Relaxed point defects in HfZr4N6 (C2/m)

Each is one defect in a periodic cell, named by the atoms that it adds and removes. Nearby atoms may have rearranged, and its site needn't be the most stable one. Unless it was free, the lattice is the bulk crystal's, which may come from another functional.

One interstitial He atom (HeHf5N30Zr20), relaxed in r2SCAN with the lattice free:
56
Lattice="7.4458 0.0001 -5.2337 0.9188 4.8137 -10.484 1.8377 19.2545 -20.968" pbc="T T T"
Zr 9.286 22.505 -34.072
N 7.367 22.379 -32.827
N 4.739 24.044 -32.816
Zr 8.359 20.84 -31.453
Zr 5.566 22.433 -31.461
N 9.186 19.23 -30.098
N 6.558 20.895 -30.088
N 3.762 22.377 -30.091
Hf 7.43 19.23 -28.839
Zr 4.639 20.769 -28.842
N 8.304 17.562 -27.585
N 5.68 19.23 -27.572
N 2.717 20.896 -27.589
Zr 6.503 17.626 -26.215
N 7.326 19.23 -24.857
N 7.503 16.097 -24.833
N 4.702 17.562 -24.845
Hf 8.375 14.416 -23.583
Zr 5.573 15.958 -23.589
Zr 2.78 17.694 -23.598
Hf 5.576 19.23 -23.592
N 6.616 14.417 -22.331
N 3.655 16.085 -22.347
Zr 7.44 12.806 -20.969
Zr 1.855 16.031 -20.978
N 8.433 11.271 -19.599
N 5.639 12.752 -19.604
N 2.669 14.416 -19.625
Zr 6.514 11.144 -18.357
Zr 3.72 12.877 -18.358
N 7.565 9.603 -17.093
N 4.584 11.283 -17.113
N 1.798 12.751 -17.105
He 5.585 9.601 -15.732
Zr 2.787 11.218 -15.735
N 3.606 9.603 -14.369
N 6.585 7.921 -14.348
Zr 7.449 6.328 -13.103
Zr 4.654 8.062 -13.105
Hf 1.861 9.603 -13.115
N 5.53 6.454 -11.859
N 2.736 7.934 -11.863
Zr 3.728 6.399 -10.493
Zr 0.936 7.988 -10.494
N 7.514 3.121 -9.115
N 4.552 4.789 -9.132
N 1.925 6.455 -9.123
Zr 5.595 3.248 -7.873
Hf 2.794 4.789 -7.878
N 6.466 1.644 -6.617
N 3.665 3.108 -6.63
N 1.053 4.789 -6.604
Zr 1.868 3.174 -5.251
Zr 4.665 1.58 -5.247
N 2.865 1.643 -3.877
Zr 0.942 1.512 -2.63
